Relaxed surfaces of CuZnTeI (R3m)

Miller indices refer to the conventional cell with roughly a = 4.3 Å, c = 21.0 Å. A slab's termination, or an adsorbate's site, needn't be the most stable one. Unless it was free, the lattice is the bulk crystal's, which may come from another functional.

A (11-20) slab (7 Cu, 7 I, 7 Te and 7 Zn atoms), relaxed in r2SCAN+rVV10:
28
Lattice="7.3993 0 0 2.4664 6.9943 0 0 0 27.0959" pbc="T T F"
Te 7.519 2.627 6.838
I 4.856 6.04 7.112
Zn 5.321 3.496 7.703
Cu 0.263 0.359 7.828
Zn 8.525 3.253 9.131
Cu 6.071 6.934 9.248
Te 3.623 2.465 9.292
I 8.549 6.035 9.327
Cu 7.352 0.02 11.413
Te 7.367 2.539 11.378
Zn 4.875 3.271 11.427
I 4.864 6.019 11.422
Te 3.632 2.48 13.548
Zn 1.178 3.332 13.548
I 8.586 6.066 13.548
Cu 6.105 6.955 13.548
Cu 7.352 0.02 15.683
Te 7.367 2.539 15.718
Zn 4.875 3.271 15.668
I 4.864 6.019 15.674
Te 3.623 2.465 17.804
I 8.549 6.035 17.769
Cu 6.071 6.934 17.848
Zn 8.525 3.253 17.965
Cu 0.263 0.359 19.268
Zn 5.321 3.496 19.393
I 4.856 6.04 19.984
Te 7.519 2.627 20.258

A (01-18) slab (7 Cu, 7 I, 7 Te and 7 Zn atoms), relaxed in r2SCAN+rVV10 with the first 12 atoms held:
28
Lattice="4.272 0 0 0 12.0935 0 0 0 27.2646" pbc="T T F"
Zn 0 12.035 11.419
I 2.136 4.543 11.513
Te 2.136 10.568 11.482
Cu 0 6.092 11.566
Te 0 7.55 13.622
Zn 2.136 9.017 13.559
I 0 1.525 13.653
Cu 2.136 3.074 13.706
Zn 0 5.999 15.699
Cu 0 0.056 15.845
Te 2.136 4.532 15.761
I 2.136 10.6 15.792
I 2.136 10.415 6.991
Te 2.136 4.471 7.079
Zn 0 5.604 7.864
Cu 0 11.51 7.882
Zn 2.136 2.934 9.213
Te 0 1.458 9.313
Cu 2.136 9.326 9.307
I 0 7.66 9.435
Zn 2.136 2.946 17.847
I 0 7.682 17.843
Te 0 1.479 17.921
Cu 2.136 9.306 18.119
Cu 0 5.657 19.326
Zn 0 11.562 19.568
I 2.136 4.542 20.095
Te 2.136 10.414 20.357

A (11-26) slab (7 Cu, 7 I, 7 Te and 7 Zn atoms), relaxed in r2SCAN+rVV10 with the first 10 atoms held:
28
Lattice="7.3993 0 0 2.4664 8.1957 0 0 0 26.9464" pbc="T T F"
I 1.233 4.075 12.119
Te 2.466 8.14 12.099
Zn 4.933 0.625 12.515
Cu 6.166 4.876 12.609
I 4.933 2.962 13.942
Te 6.166 7.027 13.922
Zn 3.7 7.708 14.338
Cu 2.466 3.763 14.431
Te 2.466 5.914 15.745
I 1.233 1.848 15.765
I 8.652 5.754 8.207
Te 7.484 2.043 8.256
Cu 9.119 8.067 9.131
Zn 5.428 2.808 9.467
Cu 6.904 6.935 9.641
Te 3.705 1.069 10.233
I 4.937 5.264 10.274
Zn 1.156 1.759 10.594
Cu 1.969 6.131 10.668
Zn 7.429 6.718 16.195
Cu 6.166 2.607 16.282
Te 6.038 4.858 17.428
I 4.91 0.767 17.591
Cu 2.445 1.641 18.174
Zn 3.544 5.622 18.183
Zn 7.936 4.152 18.837
I 3.675 7.906 19.414
Te 2.744 3.647 19.71

A (10-11) slab (4 Cu, 4 I, 4 Te and 4 Zn atoms), relaxed in r2SCAN+rVV10 with the first 6 atoms held:
16
Lattice="4.272 0 0 -2.136 7.1022 0 0 0 27.4762" pbc="T T F"
Zn 0 3.719 11.259
Te 2.136 3.148 12.612
Cu 2.136 0.666 13.049
I 2.136 7.058 14.427
Zn 2.136 4.362 14.902
Te 0 3.791 16.255
I 2.136 5.91 7.003
Zn 2.136 3.682 8.166
Te 0 2.483 8.922
Cu 2.136 7.043 9.33
I 0 6.43 10.755
Cu 0 1.328 16.725
I 2.136 0.385 17.902
Zn 0 4.55 18.792
Cu 2.136 2.495 19.113
Te 2.136 4.599 20.261

A (0001) slab (8 Cu, 8 I, 8 Te and 8 Zn atoms), relaxed in r2SCAN+rVV10 with the first 12 atoms held:
32
Lattice="8.5439 0 0 -4.272 7.3993 0 0 0 28.2686" pbc="T T F"
Zn 0 2.466 11.397
Zn 4.272 2.466 11.397
Zn -2.136 6.166 11.397
Zn 2.136 6.166 11.397
I 0 2.466 14.134
I 4.272 2.466 14.134
I -2.136 6.166 14.134
I 2.136 6.166 14.134
Cu 0 0 15.073
Cu 4.272 0 15.073
Cu -2.136 3.7 15.073
Cu 2.136 3.7 15.073
I 0.066 0.038 7.009
I 4.206 0.038 7.009
I 2.136 3.624 7.009
Cu 2.136 1.233 8.115
Cu 6.408 0.294 8.267
Cu 0.814 5.403 8.267
Cu 3.458 5.403 8.267
Te 2.136 1.233 10.638
Te 6.408 1.235 10.624
Te -0.002 4.932 10.624
Te 4.274 4.932 10.624
Te 0.111 0.064 17.604
Te 4.161 0.064 17.604
Te 2.136 3.571 17.604
Te -2.136 3.7 17.645
Zn 6.408 1.157 17.911
Zn 0.066 4.971 17.911
Zn 4.206 4.971 17.911
Zn 2.136 1.233 18.891
I 2.136 1.233 21.352
